Relaxed crystal structures

GeAs4 (R-3m), relaxed in rev-vdW-DF2:
{"group": "R-3m", "cell": {"a": 3.846, "c": 23.499}, "sites": [["Ge", "3a", 0, 0, 0], ["As", "6c", 0, 0, 0.1995], ["As", "6c", 0, 0, 0.3985]]}

As (Pm-3m), relaxed in rev-vdW-DF2:
{"group": "Pm-3m", "cell": {"a": 2.724}, "sites": [["As", "1a", 0, 0, 0]]}

TiAs2Se2 (R-3m), relaxed in rev-vdW-DF2:
{"group": "R-3m", "cell": {"a": 3.59, "c": 29.621}, "sites": [["Ti", "3a", 0, 0, 0], ["As", "6c", 0, 0, 0.1899], ["Se", "6c", 0, 0, 0.3847]]}

NbAs2Se2 (R-3m), relaxed in rev-vdW-DF2:
{"group": "R-3m", "cell": {"a": 3.55, "c": 30.716}, "sites": [["Nb", "3a", 0, 0, 0], ["As", "6c", 0, 0, 0.1893], ["Se", "6c", 0, 0, 0.3868]]}

InAs2Se2 (R-3m), relaxed in rev-vdW-DF2:
{"group": "R-3m", "cell": {"a": 3.885, "c": 26.513}, "sites": [["In", "3a", 0, 0, 0], ["As", "6c", 0, 0, 0.1908], ["Se", "6c", 0, 0, 0.394]]}

ScAs2S2 (R-3m), relaxed in rev-vdW-DF2:
{"group": "R-3m", "cell": {"a": 3.683, "c": 26.44}, "sites": [["Sc", "3a", 0, 0, 0], ["As", "6c", 0, 0, 0.192], ["S", "6c", 0, 0, 0.3876]]}

Pb3As2 (R-3m), relaxed in rev-vdW-DF2:
{"group": "R-3m", "cell": {"a": 3.59, "c": 37.803}, "sites": [["Pb", "3a", 0, 0, 0], ["As", "6c", 0, 0, 0.1854], ["Pb", "6c", 0, 0, 0.4065]]}

TlBi2As2 (R-3m), relaxed in rev-vdW-DF2:
{"group": "R-3m", "cell": {"a": 3.586, "c": 37.272}, "sites": [["Tl", "3a", 0, 0, 0], ["As", "6c", 0, 0, 0.1858], ["Bi", "6c", 0, 0, 0.4077]]}

Hg2TlAs2 (R-3m), relaxed in rev-vdW-DF2:
{"group": "R-3m", "cell": {"a": 3.587, "c": 35.997}, "sites": [["Tl", "3a", 0, 0, 0], ["As", "6c", 0, 0, 0.1863], ["Hg", "6c", 0, 0, 0.4073]]}

TaAs2S2 (R-3m), relaxed in r2SCAN+rVV10:
{"group": "R-3m", "cell": {"a": 3.453, "c": 31.446}, "sites": [["Ta", "3a", 0, 0, 0], ["As", "6c", 0, 0, 0.1889], ["S", "6c", 0, 0, 0.3805]]}

CuAs2Te2 (R-3m), relaxed in rev-vdW-DF2:
{"group": "R-3m", "cell": {"a": 3.94, "c": 25.101}, "sites": [["Cu", "3a", 0, 0, 0], ["As", "6c", 0, 0, 0.1931], ["Te", "6c", 0, 0, 0.3908]]}

CuAs2Te2 (R-3m), relaxed in rev-vdW-DF2:
{"group": "R-3m", "cell": {"a": 3.661, "c": 31.029}, "sites": [["Cu", "3a", 0, 0, 0], ["As", "6c", 0, 0, 0.1443], ["Te", "6c", 0, 0, 0.2813]]}

GeAs2Te2 (R-3m), relaxed in r2SCAN+rVV10:
{"group": "R-3m", "cell": {"a": 3.829, "c": 30.086}, "sites": [["Ge", "3a", 0, 0, 0], ["As", "6c", 0, 0, 0.188], ["Te", "6c", 0, 0, 0.391]]}

TlPb2As2 (R-3m), relaxed in rev-vdW-DF2:
{"group": "R-3m", "cell": {"a": 3.552, "c": 38.116}, "sites": [["Tl", "3a", 0, 0, 0], ["As", "6c", 0, 0, 0.1477], ["Pb", "6c", 0, 0, 0.2602]]}

PdAs2Te2 (R-3m), relaxed in rev-vdW-DF2:
{"group": "R-3m", "cell": {"a": 3.993, "c": 25.574}, "sites": [["Pd", "3a", 0, 0, 0], ["As", "6c", 0, 0, 0.1906], ["Te", "6c", 0, 0, 0.3887]]}

PdAs2Se2 (R-3m), relaxed in r2SCAN+rVV10:
{"group": "R-3m", "cell": {"a": 3.746, "c": 25.495}, "sites": [["Pd", "3a", 0, 0, 0], ["As", "6c", 0, 0, 0.192], ["Se", "6c", 0, 0, 0.3845]]}

AuAs2Te2 (R-3m), relaxed in r2SCAN+rVV10:
{"group": "R-3m", "cell": {"a": 4.035, "c": 24.998}, "sites": [["Au", "3a", 0, 0, 0], ["As", "6c", 0, 0, 0.1922], ["Te", "6c", 0, 0, 0.3963]]}

NaGe2As2 (R-3m), relaxed in r2SCAN+rVV10:
{"group": "R-3m", "cell": {"a": 3.755, "c": 26.626}, "sites": [["Na", "3a", 0, 0, 0], ["Ge", "6c", 0, 0, 0.2075], ["As", "6c", 0, 0, 0.413]]}

LiGe2As2 (R-3m), relaxed in rev-vdW-DF2:
{"group": "R-3m", "cell": {"a": 3.775, "c": 24.607}, "sites": [["Li", "3a", 0, 0, 0], ["Ge", "6c", 0, 0, 0.2106], ["As", "6c", 0, 0, 0.4045]]}
